Relaxed point defects in HfZrO4 (P21212)

Each is one defect in a periodic cell, named by the atoms that it adds and removes. Nearby atoms may have rearranged, and its site needn't be the most stable one. Unless it was free, the lattice is the bulk crystal's, which may come from another functional.

O in place of one Hf atom (Hf15O65Zr16, charge +2, atomic moments summing to 1.7 μB), loosely relaxed in r2SCAN:
96
Lattice="-9.8898 0 5.7366 -9.8898 0 -5.7366 0 -10.4584 5.7366" pbc="T T T"
O -8.651 -0.979 -3.676
Zr -9.786 -2.515 -3.185
Zr -12.376 -0.029 -2.477
O -8.495 -3.543 -1.979
O -6.274 -1.701 -1.983
O -11.216 -1.683 -1.927
O -8.502 -6.142 -0.814
O -11.255 -4.329 -0.794
O -6.266 -4.315 -0.813
O -13.53 -0.954 -0.814
O -8.55 -0.945 -0.842
O -3.523 -0.883 -0.827
Hf -12.371 -2.615 -0.371
Hf -7.391 -2.634 -0.382
Hf -14.816 -5.252 0.417
Hf -9.873 -5.254 0.398
Hf -4.943 -5.236 0.427
Hf -9.899 -0.007 0.377
Hf -4.914 -0.021 0.373
O -6.029 -6.954 0.845
O -11 -6.949 0.812
O -13.722 -3.552 0.823
O -8.759 -3.549 0.829
O -3.883 -3.504 0.833
O -15.981 -1.689 0.808
O -8.634 -8.625 0.939
O -11.061 -1.667 0.879
O -6.09 -1.668 0.851
O -1.325 -1.97 1.039
O -5.99 -9.56 2.041
O -11.151 -9.49 2.048
O -8.815 -6.17 2.038
O -13.709 -6.134 2.005
O -10.983 -4.352 2.021
O -15.966 -4.332 1.988
O -1.097 -4.246 2.02
O -13.748 -0.948 1.986
O -8.795 -0.913 2.011
O -3.829 -6.129 2.059
O -6.07 -4.327 2.053
O -3.914 -0.887 2.059
Zr -9.98 -7.948 2.5
Zr -4.879 -7.869 2.524
Zr -14.779 -7.829 2.482
Zr -14.884 -2.64 2.473
Zr -9.876 -2.646 2.462
Zr -5.014 -2.592 2.521
Zr -12.354 -0.113 3.118
Zr -7.396 -10.439 3.235
Zr -7.459 -5.28 3.234
Zr -2.443 -5.179 3.246
Zr -17.309 -5.235 3.266
Zr -12.342 -5.248 3.264
O -3.407 -8.809 3.721
O -8.521 -8.748 3.732
O -16.15 -6.925 3.707
O -11.277 -6.945 3.733
O -6.304 -6.946 3.706
O -1.359 -6.94 3.726
O -13.504 -3.543 3.692
O -3.578 -3.498 3.705
O -11.275 -1.769 3.713
O -6.492 -1.658 3.742
O -13.499 -8.768 3.755
O -8.524 -3.495 3.753
O -0.953 -9.611 4.789
O -9.083 -0.587 4.819
O -16.244 -9.588 4.895
O -11.234 -9.522 4.916
O -6.25 -9.519 4.918
O -3.585 -6.187 4.92
O -13.496 -6.145 4.93
O -11.264 -4.325 4.907
O -6.265 -4.298 4.92
O -8.512 -6.121 4.951
Hf -17.224 -7.814 5.296
Hf -7.404 -7.846 5.343
Hf -2.473 -7.791 5.341
Hf -12.453 -2.67 5.279
Hf -12.368 -7.837 5.351
Hf -7.355 -2.728 5.36
Hf -14.854 -10.446 6.111
Hf -9.892 -5.191 6.136
O -3.79 -8.771 6.532
O -13.693 -8.782 6.581
O -8.733 -8.795 6.572
O -11.01 -6.899 6.558
O -6.055 -6.928 6.561
O -8.764 -3.502 6.563
O -10.985 -9.548 7.731
O -6.028 -9.513 7.714
O -8.81 -6.096 7.77
Zr -9.909 -7.822 8.187
Zr -7.413 -10.349 8.849
O -8.466 -8.662 9.412
O -9.908 -10.292 11.288

O in place of one Hf atom (Hf15O65Zr16, charge -2), loosely relaxed in r2SCAN:
96
Lattice="-9.8898 0 5.7366 -9.8898 0 -5.7366 0 -10.4584 5.7366" pbc="T T T"
O -8.613 -0.988 -3.713
Zr -9.891 -2.472 -3.389
Zr -12.349 -0.027 -2.491
Zr -7.419 -0.038 -2.501
O -8.528 -3.502 -2.015
O -6.267 -1.734 -2.01
O -11.185 -1.666 -1.928
O -8.566 -6.1 -0.805
O -6.311 -4.329 -0.803
O -13.46 -0.912 -0.757
O -8.532 -0.917 -0.844
O -3.547 -0.845 -0.784
O -11.243 -4.31 -0.748
Hf -7.428 -2.615 -0.408
Hf -12.315 -2.594 -0.35
O -9.835 -9.736 -0.101
Hf -9.905 -0.028 0.349
Hf -14.851 -5.244 0.42
Hf -4.953 -5.242 0.394
Hf -14.862 -0.027 0.389
Hf -4.957 -0.002 0.432
O -9.101 -8.637 0.549
Hf -9.872 -5.15 0.488
O -6.079 -6.962 0.829
O -13.695 -3.558 0.825
O -3.836 -3.565 0.804
O -15.953 -1.737 0.781
O -6.046 -1.728 0.801
O -11.108 -6.774 0.912
O -8.714 -3.497 0.885
O -10.999 -1.694 0.9
O -1.329 -1.857 1.012
O -8.696 -0.857 1.877
O -6.011 -9.573 2.046
O -8.751 -6.249 1.974
O -3.834 -6.142 2.042
O -15.954 -4.352 2.033
O -6.026 -4.375 2.045
O -13.748 -0.91 2.038
O -11.242 -9.363 2.09
O -13.74 -6.136 2.05
O -1.023 -4.404 2.08
O -10.89 -4.256 2.143
O -3.88 -0.894 2.053
Zr -14.844 -7.856 2.485
Zr -10.008 -7.905 2.509
Zr -4.879 -7.878 2.498
Zr -14.857 -2.652 2.467
Zr -4.931 -2.638 2.474
Zr -9.714 -2.476 2.67
Zr -7.389 -5.361 3.216
Zr -17.399 -5.187 3.25
Zr -12.33 -5.181 3.238
Zr -2.437 -5.185 3.247
Zr -12.377 -0.064 3.232
Zr -7.46 -0.049 3.302
O -8.513 -8.759 3.638
O -3.459 -8.749 3.735
O -6.274 -7.03 3.729
O -16.222 -6.929 3.729
O -1.388 -6.883 3.734
O -8.487 -3.743 3.705
O -13.487 -3.524 3.693
O -3.518 -3.465 3.705
O -11.303 -1.725 3.724
O -6.206 -1.714 3.73
O -13.534 -8.767 3.751
O -11.267 -6.903 3.756
O -8.639 -1.345 4.399
O -1.031 -9.207 4.787
O -11.24 -9.501 4.908
O -8.538 -6.209 4.924
O -13.503 -6.148 4.919
O -3.611 -6.138 4.934
O -6.265 -4.36 4.902
O -16.293 -9.585 4.999
O -6.295 -9.566 4.951
O -11.256 -4.323 4.964
Hf -17.309 -7.785 5.263
Hf -12.389 -7.84 5.333
Hf -7.435 -2.678 5.278
Hf -7.433 -7.89 5.36
Hf -2.472 -7.742 5.428
Hf -12.347 -2.589 5.376
Hf -9.897 -5.269 6.15
O -8.825 -8.767 6.514
O -3.855 -8.723 6.534
O -8.742 -3.593 6.541
O -13.707 -8.787 6.567
O -11.045 -6.96 6.579
O -6.091 -6.94 6.56
O -10.997 -9.606 7.761
O -6.037 -9.578 7.79
O -8.802 -6.191 7.775
Zr -9.951 -7.89 8.267
O -8.425 -8.695 9.345

O in place of one Hf atom (Hf15O65Zr16, charge -4), loosely relaxed in r2SCAN:
96
Lattice="-9.8898 0 5.7366 -9.8898 0 -5.7366 0 -10.4584 5.7366" pbc="T T T"
O -8.594 -1.036 -3.708
Zr -9.897 -2.49 -3.401
Zr -12.335 -0.019 -2.516
O -8.539 -3.528 -2.015
O -11.211 -1.694 -1.98
O -6.3 -1.709 -2.029
O -8.544 -6.138 -0.777
O -11.259 -4.292 -0.759
O -6.313 -4.313 -0.794
O -3.661 -0.966 -0.818
O -13.447 -0.898 -0.766
O -8.534 -0.909 -0.848
Hf -12.322 -2.58 -0.354
Hf -7.442 -2.604 -0.442
Hf -4.947 -5.251 0.366
Hf -9.863 -5.165 0.449
Hf -14.791 -0.018 0.438
Hf -4.96 -0.005 0.411
Hf -14.873 -5.195 0.466
O -6.042 -6.939 0.813
O -11.05 -6.827 0.847
O -3.824 -3.583 0.815
O -13.692 -3.53 0.837
O -8.737 -3.485 0.842
O -15.913 -1.718 0.801
O -10.953 -1.704 0.826
O -6.068 -1.724 0.796
O -8.578 -8.585 0.977
O -1.313 -1.925 0.955
O -8.721 -0.876 1.935
O -13.702 -6.169 2.016
O -3.848 -6.112 2.041
O -6.035 -4.372 2.044
O -3.877 -0.895 2.035
O -5.978 -9.579 2.068
O -11.16 -9.422 2.096
O -8.828 -6.054 2.082
O -1.036 -4.4 2.07
O -15.937 -4.321 2.068
O -10.942 -4.266 2.079
O -13.695 -0.897 2.072
Zr -9.866 -7.961 2.36
Zr -4.95 -2.629 2.448
Zr -14.857 -7.868 2.501
Zr -4.918 -7.844 2.476
Zr -14.792 -2.586 2.517
Zr -9.792 -2.524 2.589
Zr -7.449 -10.45 3.204
Zr -12.291 -5.259 3.238
Zr -2.48 -5.129 3.224
Zr -7.407 -5.289 3.273
Zr -17.366 -5.218 3.268
Zr -7.457 -0.06 3.347
O -11.382 -1.869 3.617
O -13.497 -8.767 3.725
O -6.324 -7.018 3.714
O -16.166 -6.894 3.717
O -11.237 -6.947 3.729
O -1.425 -6.768 3.693
O -13.518 -3.626 3.713
O -8.495 -3.627 3.718
O -3.554 -3.424 3.716
O -6.223 -1.746 3.719
O -8.562 -8.775 3.773
O -3.614 -8.727 3.778
O -1.099 -8.84 4.468
O -8.567 -1.179 4.595
O -11.247 -9.556 4.925
O -13.481 -6.173 4.921
O -3.646 -6.077 4.932
O -6.281 -4.334 4.938
O -1.171 -10.208 5.016
O -16.178 -9.586 4.97
O -6.314 -9.562 4.96
O -8.516 -6.176 4.978
O -11.244 -4.376 4.958
Hf -17.315 -7.875 5.349
Hf -12.338 -7.855 5.305
Hf -12.357 -2.63 5.325
Hf -7.444 -2.604 5.339
Hf -7.441 -7.887 5.38
Hf -2.541 -7.686 5.393
Hf -9.877 -10.457 6.101
Hf -9.898 -5.287 6.184
O -3.84 -8.747 6.531
O -8.738 -3.613 6.549
O -13.684 -8.751 6.567
O -8.794 -8.758 6.586
O -11.026 -6.99 6.588
O -6.083 -6.925 6.567
O -10.988 -9.63 7.722
O -6.03 -9.578 7.785
O -8.816 -6.199 7.828
Zr -9.974 -7.915 8.338
Zr -12.287 -10.408 9.118
O -8.413 -8.711 9.403

O in place of one Hf atom (Hf15O65Zr16, charge -6), loosely relaxed in r2SCAN:
96
Lattice="-9.8898 0 5.7366 -9.8898 0 -5.7366 0 -10.4584 5.7366" pbc="T T T"
O -8.662 -1.054 -3.672
Zr -9.946 -2.54 -3.427
Zr -7.451 -0.063 -2.523
Zr -12.37 -0.043 -2.506
O -8.554 -3.577 -2.064
O -6.311 -1.785 -2.078
O -11.254 -1.73 -2.012
O -6.284 -4.357 -0.878
O -11.275 -4.291 -0.812
O -13.493 -0.959 -0.785
O -8.537 -0.966 -0.839
O -3.609 -0.87 -0.812
O -8.503 -6.105 -0.668
Hf -7.456 -2.682 -0.478
Hf -12.382 -2.641 -0.345
Hf -14.965 -5.393 0.285
Hf -4.865 -5.211 0.29
Hf -9.901 -0.024 0.338
Hf -14.837 -0.067 0.425
Hf -4.982 -0.033 0.437
Hf -9.947 -5.188 0.467
O -13.812 -3.641 0.719
O -3.804 -3.518 0.746
O -15.996 -1.777 0.739
O -6.078 -1.779 0.743
O -8.823 -8.666 0.811
O -11.139 -6.852 0.811
O -8.785 -3.493 0.8
O -10.999 -1.692 0.777
O -1.302 -1.923 0.895
O -7.11 -7.093 1.94
O -6.048 -4.429 1.947
O -8.77 -0.862 1.942
O -6.031 -9.637 2.039
O -13.801 -6.182 2.03
O -3.876 -6.085 2.04
O -16.031 -4.43 1.965
O -1.087 -4.439 2.027
O -11.11 -4.125 1.974
O -13.786 -1.035 2.01
O -3.917 -0.925 2.046
O -11.242 -9.421 2.092
O -9.221 -5.929 2.22
Zr -9.861 -7.978 2.31
Zr -5.138 -7.754 2.364
Zr -14.88 -2.75 2.402
Zr -5.005 -2.684 2.431
Zr -14.909 -7.894 2.516
Zr -9.82 -2.522 2.581
Zr -7.421 -5.475 3.191
Zr -17.406 -5.31 3.226
Zr -12.287 -5.326 3.157
Zr -2.493 -5.2 3.251
Zr -7.531 -0.022 3.407
O -8.474 -3.659 3.586
O -13.503 -3.609 3.637
O -11.364 -1.686 3.613
O -3.75 -8.689 3.69
O -16.283 -6.984 3.687
O -11.3 -7.024 3.705
O -1.382 -6.839 3.715
O -3.573 -3.468 3.663
O -6.268 -1.738 3.667
O -13.576 -8.806 3.776
O -8.552 -8.816 3.752
O -6.055 -6.87 4.114
O -1.378 -9.289 4.506
O -8.642 -1.237 4.563
O -6.302 -4.34 4.835
O -11.273 -9.57 4.904
O -13.328 -6.074 4.882
O -3.556 -6.114 4.939
O -11.182 -4.326 4.857
O -16.263 -9.619 5.015
O -6.35 -9.622 4.968
O -8.545 -6.239 4.958
Hf -7.489 -2.69 5.243
Hf -12.335 -2.593 5.232
Hf -12.407 -7.886 5.321
Hf -2.498 -7.879 5.297
Hf -7.448 -7.933 5.387
Hf -17.264 -7.805 5.55
O -15.377 -7.127 6.06
Hf -9.95 -5.335 6.145
O -3.897 -8.761 6.526
O -8.785 -3.654 6.493
O -13.612 -8.922 6.648
O -8.817 -8.786 6.596
O -11.076 -7.018 6.571
O -6.204 -6.99 6.693
O -11.039 -9.641 7.655
O -6.078 -9.63 7.805
O -8.901 -6.243 7.829
Zr -10.015 -8.009 8.37
Zr -12.465 -10.344 8.967
O -8.491 -8.693 9.476

O in place of one Hf atom (Hf15O65Zr16, charge +1, atomic moments summing to 0.8 μB), loosely relaxed in r2SCAN:
96
Lattice="-9.8898 0 5.7366 -9.8898 0 -5.7366 0 -10.4584 5.7366" pbc="T T T"
O -8.654 -0.978 -3.671
Zr -9.79 -2.504 -3.203
Zr -12.355 -0.025 -2.488
O -8.494 -3.54 -1.99
O -6.275 -1.712 -1.993
O -11.227 -1.695 -1.943
O -8.505 -6.14 -0.813
O -11.255 -4.333 -0.792
O -6.274 -4.322 -0.801
O -13.529 -0.953 -0.814
O -8.533 -0.94 -0.81
O -3.525 -0.876 -0.828
Hf -12.366 -2.611 -0.384
Hf -7.398 -2.622 -0.388
Hf -9.876 -5.259 0.403
Hf -14.816 -5.248 0.417
Hf -4.945 -5.236 0.435
Hf -9.891 -0.007 0.372
Hf -4.918 -0.008 0.369
O -6.028 -6.957 0.843
O -11.007 -6.945 0.813
O -13.718 -3.55 0.816
O -8.762 -3.548 0.828
O -3.881 -3.505 0.835
O -15.966 -1.697 0.799
O -6.086 -1.671 0.849
O -8.632 -8.612 0.93
O -11.058 -1.666 0.872
O -1.324 -1.951 1.023
O -5.99 -9.568 2.042
O -8.81 -6.165 2.038
O -13.714 -6.129 2.013
O -10.981 -4.355 2.03
O -15.958 -4.335 1.998
O -1.097 -4.268 2.026
O -13.745 -0.943 1.987
O -8.802 -0.911 2.026
O -11.145 -9.486 2.057
O -3.829 -6.135 2.066
O -6.069 -4.323 2.062
O -3.919 -0.88 2.06
Zr -9.979 -7.963 2.496
Zr -4.885 -7.878 2.525
Zr -14.783 -7.833 2.47
Zr -14.88 -2.639 2.463
Zr -9.882 -2.643 2.456
Zr -5.007 -2.585 2.522
Zr -12.345 -0.114 3.116
Zr -7.42 -10.452 3.24
Zr -7.463 -5.275 3.24
Zr -17.31 -5.231 3.27
Zr -12.343 -5.245 3.271
Zr -2.439 -5.191 3.252
O -13.495 -8.758 3.743
O -3.405 -8.811 3.718
O -8.524 -8.75 3.74
O -1.356 -6.953 3.726
O -16.154 -6.93 3.705
O -11.278 -6.942 3.731
O -6.306 -6.941 3.7
O -13.501 -3.535 3.696
O -8.526 -3.486 3.749
O -3.58 -3.513 3.702
O -11.277 -1.771 3.712
O -6.494 -1.657 3.739
O -0.951 -9.619 4.789
O -9.071 -0.591 4.821
O -16.242 -9.592 4.894
O -11.237 -9.525 4.924
O -6.246 -9.511 4.911
O -3.586 -6.192 4.932
O -13.493 -6.14 4.94
O -11.263 -4.325 4.915
O -6.269 -4.295 4.929
O -8.515 -6.119 4.951
Hf -17.225 -7.813 5.292
Hf -12.37 -7.846 5.347
Hf -7.406 -7.85 5.34
Hf -12.449 -2.662 5.284
Hf -2.475 -7.796 5.351
Hf -7.358 -2.725 5.364
Hf -14.855 -10.45 6.108
Hf -9.89 -5.194 6.142
O -3.808 -8.76 6.524
O -13.699 -8.782 6.578
O -8.73 -8.794 6.577
O -11.011 -6.905 6.556
O -6.059 -6.921 6.553
O -8.763 -3.508 6.558
O -10.981 -9.548 7.737
O -6.036 -9.513 7.709
O -8.808 -6.097 7.776
Zr -9.904 -7.824 8.185
Zr -7.415 -10.345 8.848
O -8.467 -8.663 9.41
O -9.897 -10.294 11.287

O in place of one Hf atom (Hf15O65Zr16, charge -1, atomic moments summing to 0.9 μB), loosely relaxed in r2SCAN:
96
Lattice="-9.8898 0 5.7366 -9.8898 0 -5.7366 0 -10.4584 5.7366" pbc="T T T"
O -8.624 -0.97 -3.727
Zr -9.895 -2.457 -3.397
Zr -12.347 -0.033 -2.472
Zr -7.424 -0.033 -2.508
O -8.538 -3.49 -2.016
O -6.284 -1.732 -2.012
O -11.188 -1.674 -1.929
O -8.571 -6.122 -0.813
O -6.322 -4.327 -0.797
O -13.471 -0.931 -0.769
O -8.537 -0.904 -0.843
O -3.544 -0.836 -0.803
O -11.25 -4.341 -0.748
Hf -12.322 -2.611 -0.367
Hf -7.436 -2.605 -0.401
O -9.829 -9.805 0.055
Hf -14.882 -5.22 0.414
Hf -4.953 -5.227 0.405
Hf -14.874 -0.029 0.371
Hf -9.908 -0.03 0.36
Hf -4.954 -0.005 0.425
Hf -9.871 -5.173 0.491
O -9.065 -8.76 0.59
O -6.061 -6.969 0.816
O -13.708 -3.555 0.818
O -3.835 -3.555 0.805
O -15.965 -1.728 0.773
O -6.042 -1.726 0.799
O -11.076 -6.837 0.896
O -8.729 -3.512 0.875
O -11.027 -1.682 0.9
O -1.32 -1.825 1.001
O -8.7 -0.891 1.87
O -6.015 -9.57 2.034
O -8.75 -6.259 1.975
O -3.821 -6.153 2.041
O -13.729 -6.134 2.027
O -15.964 -4.361 2.029
O -6.023 -4.37 2.048
O -13.773 -0.931 2.006
O -11.176 -9.392 2.144
O -1.017 -4.405 2.069
O -10.907 -4.277 2.13
O -3.874 -0.887 2.05
Zr -14.826 -7.853 2.47
Zr -4.877 -7.887 2.496
Zr -14.888 -2.656 2.46
Zr -4.921 -2.634 2.475
Zr -10.023 -7.868 2.578
Zr -9.746 -2.492 2.647
Zr -7.395 -5.342 3.216
Zr -12.364 -5.154 3.248
Zr -2.41 -5.199 3.233
Zr -12.423 -0.099 3.171
Zr -17.408 -5.159 3.267
Zr -7.455 -0.046 3.272
O -8.504 -8.75 3.634
O -3.421 -8.762 3.747
O -6.265 -7.008 3.716
O -1.374 -6.961 3.74
O -16.225 -6.934 3.715
O -8.504 -3.712 3.703
O -13.505 -3.503 3.691
O -3.501 -3.489 3.684
O -11.319 -1.725 3.714
O -6.223 -1.71 3.71
O -13.523 -8.76 3.751
O -11.284 -6.88 3.775
O -8.638 -1.26 4.444
O -6.274 -9.555 4.932
O -11.251 -9.492 4.945
O -8.543 -6.206 4.904
O -13.518 -6.138 4.917
O -3.621 -6.123 4.928
O -6.285 -4.339 4.9
O -16.278 -9.574 4.968
O -0.962 -9.366 5.038
O -11.265 -4.298 4.955
Hf -17.259 -7.769 5.223
Hf -7.416 -7.884 5.333
Hf -12.41 -7.83 5.345
Hf -7.452 -2.637 5.271
Hf -2.524 -7.685 5.405
Hf -12.355 -2.573 5.38
Hf -9.891 -5.239 6.119
O -8.809 -8.766 6.507
O -3.832 -8.727 6.535
O -6.075 -6.945 6.543
O -8.757 -3.567 6.524
O -13.693 -8.808 6.585
O -11.035 -6.941 6.564
O -8.772 -6.156 7.741
O -6.034 -9.562 7.771
O -10.946 -9.61 7.852
Zr -9.905 -7.842 8.186
O -8.476 -8.711 9.378

O in place of one Hf atom (Hf15O65Zr16, charge -3, atomic moments summing to 0.9 μB), loosely relaxed in r2SCAN:
96
Lattice="-9.8898 0 5.7366 -9.8898 0 -5.7366 0 -10.4584 5.7366" pbc="T T T"
O -8.627 -1.01 -3.67
Zr -9.918 -2.488 -3.406
Zr -12.357 -0.041 -2.521
Zr -7.455 -0.007 -2.485
O -8.544 -3.53 -2.04
O -11.222 -1.697 -1.976
O -6.308 -1.726 -2.025
O -8.548 -6.14 -0.82
O -11.263 -4.334 -0.764
O -6.319 -4.336 -0.833
O -13.475 -0.92 -0.789
O -8.539 -0.936 -0.813
O -3.614 -0.912 -0.803
Hf -12.348 -2.612 -0.397
Hf -7.45 -2.643 -0.442
O -9.151 -8.74 0.353
Hf -14.844 -5.238 0.393
Hf -9.888 -5.237 0.428
Hf -4.955 -5.237 0.363
Hf -14.817 -0.031 0.426
Hf -9.91 -0.017 0.354
Hf -4.995 -0.023 0.415
O -6.042 -6.941 0.743
O -11.031 -6.92 0.84
O -3.85 -3.556 0.784
O -13.707 -3.548 0.805
O -8.762 -3.547 0.825
O -15.933 -1.731 0.782
O -10.997 -1.729 0.817
O -6.09 -1.747 0.791
O -1.323 -1.857 0.971
O -8.134 -8.7 1.261
O -8.832 -6.16 2.047
O -13.734 -6.146 2.024
O -3.852 -6.118 2.022
O -6.06 -4.387 2.02
O -15.948 -4.334 2.02
O -13.733 -0.916 2.029
O -8.795 -0.905 1.972
O -3.899 -0.912 2.037
O -5.971 -9.624 2.092
O -11.125 -9.45 2.112
O -1.06 -4.418 2.073
O -10.98 -4.323 2.062
Zr -14.841 -7.893 2.436
Zr -4.953 -2.655 2.444
Zr -10.005 -7.906 2.543
Zr -4.958 -7.842 2.454
Zr -14.836 -2.597 2.465
Zr -9.869 -2.588 2.513
Zr -17.377 -5.186 3.205
Zr -7.443 -5.273 3.259
Zr -12.388 -5.21 3.251
Zr -2.472 -5.219 3.261
Zr -7.477 -0.091 3.332
O -13.488 -8.757 3.696
O -3.646 -8.718 3.693
O -6.387 -7.022 3.669
O -16.189 -6.915 3.671
O -11.273 -6.928 3.737
O -1.37 -6.895 3.71
O -13.51 -3.554 3.691
O -8.53 -3.582 3.695
O -3.546 -3.482 3.685
O -11.315 -1.776 3.684
O -6.259 -1.781 3.688
O -8.62 -8.792 3.803
O -1.386 -9.398 4.697
O -8.494 -1.069 4.731
O -16.191 -9.571 4.94
O -11.273 -9.544 4.916
O -13.493 -6.158 4.908
O -8.566 -6.167 4.94
O -3.625 -6.143 4.907
O -6.299 -4.367 4.903
O -11.266 -4.341 4.943
O -6.335 -9.554 4.966
Hf -17.243 -7.815 5.177
Hf -12.396 -7.87 5.326
Hf -2.453 -7.88 5.323
Hf -12.357 -2.597 5.348
Hf -7.452 -2.61 5.328
Hf -7.467 -7.871 5.358
Hf -9.931 -5.265 6.17
O -13.732 -8.756 6.538
O -8.818 -8.781 6.544
O -3.848 -8.777 6.525
O -6.083 -6.939 6.533
O -8.77 -3.595 6.54
O -11.05 -6.977 6.556
O -11.028 -9.602 7.698
O -6.035 -9.592 7.776
O -8.809 -6.202 7.764
Zr -9.955 -7.918 8.239
Zr -12.32 -10.426 9.091
O -8.426 -8.707 9.306

O in place of one Hf atom (Hf15O65Zr16, charge -5, atomic moments summing to 0.9 μB), loosely relaxed in r2SCAN:
96
Lattice="-9.8898 0 5.7366 -9.8898 0 -5.7366 0 -10.4584 5.7366" pbc="T T T"
O -8.684 -1.035 -3.699
Zr -9.954 -2.528 -3.422
Zr -12.371 -0.023 -2.488
Zr -7.499 -0.031 -2.532
O -6.347 -1.744 -2.054
O -8.577 -3.539 -2.035
O -11.244 -1.707 -1.98
O -8.574 -0.946 -0.855
O -8.598 -6.145 -0.782
O -11.287 -4.335 -0.768
O -6.336 -4.339 -0.829
O -13.509 -0.972 -0.795
O -3.645 -0.898 -0.818
Hf -12.352 -2.63 -0.356
Hf -7.469 -2.633 -0.433
Hf -9.923 -0.023 0.341
Hf -14.883 -5.288 0.399
Hf -5.044 -5.297 0.417
Hf -14.845 -0.089 0.42
Hf -5.003 -0.003 0.396
Hf -9.919 -5.203 0.481
O -3.886 -3.586 0.748
O -15.996 -1.787 0.745
O -11.102 -6.882 0.811
O -13.757 -3.586 0.781
O -8.765 -3.52 0.836
O -11.011 -1.707 0.826
O -6.081 -1.728 0.761
O -1.364 -1.942 0.944
O -8.631 -8.567 0.965
O -6.708 -6.454 1.233
O -8.737 -0.899 1.886
O -6.069 -9.602 2.013
O -11.254 -9.45 2.043
O -16.013 -4.397 2.016
O -13.823 -0.997 2.043
O -3.896 -0.863 2.023
O -13.776 -6.164 2.051
O -3.923 -6.12 2.061
O -1.077 -4.456 2.073
O -6.043 -4.252 2.056
O -11.007 -4.223 2.073
O -9.032 -6.066 2.167
Zr -9.945 -7.992 2.35
Zr -5.015 -7.871 2.407
Zr -4.932 -2.609 2.441
Zr -14.904 -7.88 2.473
Zr -14.898 -2.686 2.467
Zr -9.791 -2.506 2.641
Zr -7.392 -5.393 3.14
Zr -12.326 -5.27 3.239
Zr -17.44 -5.25 3.259
Zr -2.503 -5.22 3.263
Zr -7.513 -0.069 3.345
O -8.482 -3.719 3.635
O -11.386 -1.737 3.645
O -3.737 -8.726 3.703
O -11.317 -6.991 3.726
O -16.256 -6.934 3.674
O -1.427 -6.901 3.696
O -13.517 -3.576 3.65
O -3.544 -3.473 3.678
O -6.262 -1.75 3.69
O -13.588 -8.783 3.771
O -8.611 -8.804 3.753
O -6.316 -7.062 3.786
O -8.692 -1.333 4.452
O -1.429 -9.372 4.622
O -6.376 -9.6 4.948
O -11.286 -9.546 4.906
O -13.427 -6.065 4.942
O -3.633 -6.143 4.926
O -6.301 -4.407 4.884
O -11.232 -4.328 4.918
O -16.298 -9.697 4.979
O -8.555 -6.205 4.956
Hf -7.478 -2.719 5.242
Hf -12.447 -7.855 5.336
Hf -2.489 -7.89 5.323
Hf -12.407 -2.618 5.29
Hf -17.281 -7.859 5.402
Hf -7.486 -7.899 5.364
O -15.218 -7.506 6.027
Hf -9.947 -5.322 6.146
O -3.905 -8.748 6.527
O -8.79 -3.633 6.512
O -8.826 -8.789 6.582
O -11.081 -7.01 6.574
O -6.126 -6.974 6.565
O -13.507 -9.013 6.685
O -10.976 -9.653 7.72
O -6.096 -9.603 7.788
O -8.859 -6.242 7.793
Zr -9.979 -7.965 8.325
Zr -12.405 -10.4 8.997
O -8.497 -8.734 9.473

O in place of one Zr atom (Hf16O65Zr15, charge +2, atomic moments summing to 1.7 μB), loosely relaxed in r2SCAN:
96
Lattice="-9.8898 0 5.7366 -9.8898 0 -5.7366 0 -10.4584 5.7366" pbc="T T T"
O -8.781 -0.88 -3.747
Zr -9.892 -2.568 -3.227
Zr -7.364 -0.139 -2.503
Zr -12.428 -0.004 -2.395
O -8.533 -3.48 -2.002
O -11.294 -1.718 -2.009
O -6.306 -1.741 -2.009
O -8.568 -0.907 -0.861
O -8.539 -6.146 -0.773
O -11.251 -4.316 -0.824
O -6.315 -4.29 -0.797
O -13.531 -0.934 -0.8
O -3.614 -0.92 -0.816
Hf -12.369 -2.613 -0.399
Hf -7.476 -2.651 -0.326
Hf -9.888 -10.457 0.282
Hf -10.021 -5.307 0.366
Hf -14.784 -5.222 0.411
Hf -4.945 -5.223 0.396
Hf -14.867 -0.002 0.422
Hf -9.916 -0.023 0.401
O -8.685 -8.839 0.646
O -11.144 -6.869 0.792
O -6.101 -6.907 0.836
O -13.693 -3.539 0.844
O -3.826 -3.521 0.818
O -11.006 -1.742 0.821
O -6.107 -1.675 0.819
O -1.155 -1.631 0.828
O -8.741 -3.664 0.891
O -15.993 -1.681 0.867
O -11.131 -9.867 1.855
O -6.084 -9.552 2.035
O -13.741 -6.117 2.033
O -3.856 -6.141 2.015
O -15.943 -4.315 2.028
O -6.037 -4.324 2.048
O -1.099 -4.285 2.038
O -13.751 -0.91 2.028
O -8.774 -0.937 1.992
O -3.914 -0.835 2.036
O -10.943 -4.389 2.058
O -8.738 -6.511 2.225
Zr -14.82 -7.849 2.463
O -9.168 -7.787 2.464
Zr -4.958 -7.848 2.498
Zr -14.813 -2.636 2.478
Zr -9.884 -2.645 2.487
Zr -4.933 -2.586 2.47
Zr -2.493 -5.225 3.23
Zr -7.392 -0.032 3.216
Zr -17.327 -5.178 3.258
Zr -12.366 -5.242 3.259
Zr -7.318 -5.166 3.376
O -8.545 -8.437 3.453
O -3.605 -8.768 3.692
O -13.384 -8.651 3.679
O -16.193 -6.896 3.681
O -1.377 -6.928 3.684
O -13.444 -3.533 3.716
O -8.516 -3.528 3.746
O -3.583 -3.509 3.71
O -11.259 -1.72 3.717
O -6.314 -1.727 3.721
O -6.296 -6.924 3.769
O -11.156 -6.886 3.879
O -1.331 -9.511 4.835
O -11.274 -9.568 4.936
O -16.132 -9.533 4.863
O -6.42 -9.51 4.876
O -13.5 -6.155 4.932
O -3.617 -6.144 4.892
O -11.239 -4.319 4.923
O -6.276 -4.297 4.934
O -8.534 -0.946 4.864
O -8.506 -6.098 4.974
Hf -17.214 -7.793 5.239
Hf -2.476 -7.841 5.337
Hf -12.387 -2.617 5.319
Hf -12.378 -7.858 5.401
Hf -7.382 -7.753 5.429
Hf -7.424 -2.588 5.369
Hf -4.992 -10.44 6.097
Hf -9.893 -5.19 6.165
O -8.807 -8.75 6.47
O -3.885 -8.737 6.514
O -13.746 -8.772 6.568
O -11.023 -6.891 6.552
O -6.071 -6.878 6.595
O -8.777 -3.493 6.577
O -11.002 -9.557 7.735
O -6.089 -9.511 7.713
O -8.795 -6.133 7.783
Zr -9.899 -7.853 8.214
Zr -12.372 -10.457 8.978
O -8.507 -8.767 9.426
